Relaxed structures: Ta11Nb

Films of Ta11Nb with (010) faces were cut to different thicknesses. Each has the bulk's composition, and bare surfaces. Indices refer to the conventional cell of the ordered crystal (Cmmm). On the cubic axes of the simpler crystal in which Nb and Ta aren't told apart, (010) is of the type {110}. The in-plane lattice was held at the bulk's, and all atoms relaxed.

Ta11Nb (Cmmm), relaxed in PBEsol:
{"group": "Cmmm", "cell": {"a": 4.629, "b": 13.932, "c": 6.577}, "sites": [["Nb", "2d", 0, 0, 0.5], ["Ta", "2a", 0, 0, 0], ["Ta", "4i", 0, 0.3333, 0], ["Ta", "4j", 0, 0.3315, 0.5], ["Ta", "4l", 0, 0.5, 0.2518], ["Ta", "8n", 0, 0.1659, 0.2499]]}

The (010) surface of Ta11Nb (Cmmm), 7.0 Å film, relaxed in r2SCAN:
12
Lattice="6.6229 0 0 0 4.6686 0 0 0 17.6941" pbc="T T F"
Ta 0 0 6.598
Ta 3.311 0 6.557
Ta 1.666 2.334 6.603
Ta 4.957 2.334 6.603
Ta 1.665 0 8.847
Ta 4.958 0 8.847
Ta 0 2.334 8.847
Nb 3.311 2.334 8.847
Ta 0 0 11.096
Ta 3.311 0 11.137
Ta 1.666 2.334 11.091
Ta 4.957 2.334 11.091

The (010) surface of Ta11Nb (Cmmm), 7.0 Å film, relaxed in PBEsol:
12
Lattice="6.5756 0 0 0 4.6287 0 0 0 17.6941" pbc="T T F"
Ta 0 0 6.605
Ta 3.288 0 6.573
Ta 1.652 2.314 6.608
Ta 4.923 2.314 6.608
Ta 1.652 0 8.847
Ta 4.923 0 8.847
Ta 0 2.314 8.847
Nb 3.288 2.314 8.847
Ta 0 0 11.089
Ta 3.288 0 11.121
Ta 1.652 2.314 11.086
Ta 4.923 2.314 11.086

The (010) surface of Ta11Nb (Cmmm), 13.9 Å film, relaxed in r2SCAN:
24
Lattice="6.6229 0 0 0 4.6686 0 0 0 24.6593" pbc="T T F"
Ta 0 0 6.6
Ta 3.311 0 6.56
Ta 1.667 2.334 6.597
Ta 4.956 2.334 6.597
Ta 1.665 0 8.825
Ta 4.957 0 8.825
Ta 0 2.334 8.824
Nb 3.311 2.334 8.83
Ta 1.656 2.334 11.145
Ta 4.967 2.334 11.145
Ta 0 0 11.157
Ta 3.311 0 11.189
Ta 1.656 0 13.514
Ta 4.967 0 13.514
Ta 0 2.334 13.502
Ta 3.311 2.334 13.47
Ta 0 0 15.835
Nb 3.311 0 15.829
Ta 1.665 2.334 15.834
Ta 4.957 2.334 15.834
Ta 1.667 0 18.063
Ta 4.956 0 18.063
Ta 0 2.334 18.059
Ta 3.311 2.334 18.1

The (010) surface of Ta11Nb (Cmmm), 13.9 Å film, relaxed in PBEsol:
24
Lattice="6.5756 0 0 0 4.6287 0 0 0 24.6593" pbc="T T F"
Ta 0 0 6.628
Ta 3.288 0 6.596
Ta 1.654 2.314 6.627
Ta 4.921 2.314 6.627
Ta 1.653 0 8.846
Ta 4.923 0 8.846
Ta 0 2.314 8.845
Nb 3.288 2.314 8.85
Ta 0 0 11.17
Ta 3.288 0 11.195
Ta 1.645 2.314 11.158
Ta 4.931 2.314 11.158
Ta 1.645 0 13.501
Ta 4.931 0 13.501
Ta 0 2.314 13.489
Ta 3.288 2.314 13.465
Ta 0 0 15.814
Nb 3.288 0 15.81
Ta 1.653 2.314 15.813
Ta 4.923 2.314 15.813
Ta 1.654 0 18.032
Ta 4.921 0 18.032
Ta 0 2.314 18.031
Ta 3.288 2.314 18.063

The (010) surface of Ta11Nb (Cmmm), 20.9 Å film, relaxed in r2SCAN:
36
Lattice="6.6229 0 0 0 4.6686 0 0 0 31.6244" pbc="T T F"
Ta 3.311 0 6.547
Ta 0 0 6.586
Ta 1.666 2.334 6.585
Ta 4.957 2.334 6.585
Ta 1.666 0 8.804
Ta 4.957 0 8.804
Ta 0 2.334 8.806
Nb 3.311 2.334 8.813
Ta 0 0 11.142
Ta 1.655 2.334 11.129
Ta 4.968 2.334 11.129
Ta 3.311 0 11.17
Ta 3.311 2.334 13.441
Ta 1.655 0 13.487
Ta 4.968 0 13.487
Ta 0 2.334 13.474
Ta 0 0 15.812
Nb 3.311 0 15.812
Ta 1.668 2.334 15.812
Ta 4.955 2.334 15.812
Ta 1.655 0 18.137
Ta 4.968 0 18.137
Ta 0 2.334 18.151
Ta 3.311 2.334 18.183
Ta 0 0 20.482
Ta 3.311 0 20.454
Ta 1.655 2.334 20.495
Ta 4.968 2.334 20.495
Ta 1.666 0 22.82
Ta 4.957 0 22.82
Ta 0 2.334 22.819
Nb 3.311 2.334 22.811
Ta 0 0 25.039
Ta 1.666 2.334 25.039
Ta 4.957 2.334 25.039
Ta 3.311 0 25.077

The (010) surface of Ta11Nb (Cmmm), 20.9 Å film, relaxed in PBEsol:
36
Lattice="6.5756 0 0 0 4.6287 0 0 0 31.6244" pbc="T T F"
Ta 0 0 6.631
Ta 3.288 0 6.598
Ta 1.654 2.314 6.631
Ta 4.922 2.314 6.631
Ta 1.653 0 8.845
Ta 4.922 0 8.845
Ta 0 2.314 8.847
Nb 3.288 2.314 8.852
Ta 0 0 11.171
Ta 3.288 0 11.192
Ta 1.643 2.314 11.159
Ta 4.933 2.314 11.159
Ta 1.644 0 13.5
Ta 4.931 0 13.5
Ta 0 2.314 13.487
Ta 3.288 2.314 13.462
Ta 0 0 15.812
Nb 3.288 0 15.812
Ta 1.655 2.314 15.812
Ta 4.921 2.314 15.812
Ta 1.644 0 18.125
Ta 4.931 0 18.125
Ta 0 2.314 18.138
Ta 3.288 2.314 18.162
Ta 3.288 0 20.432
Ta 0 0 20.454
Ta 1.643 2.314 20.465
Ta 4.933 2.314 20.465
Ta 1.653 0 22.779
Ta 4.922 0 22.779
Ta 0 2.314 22.778
Nb 3.288 2.314 22.773
Ta 0 0 24.994
Ta 3.288 0 25.026
Ta 1.654 2.314 24.994
Ta 4.922 2.314 24.994
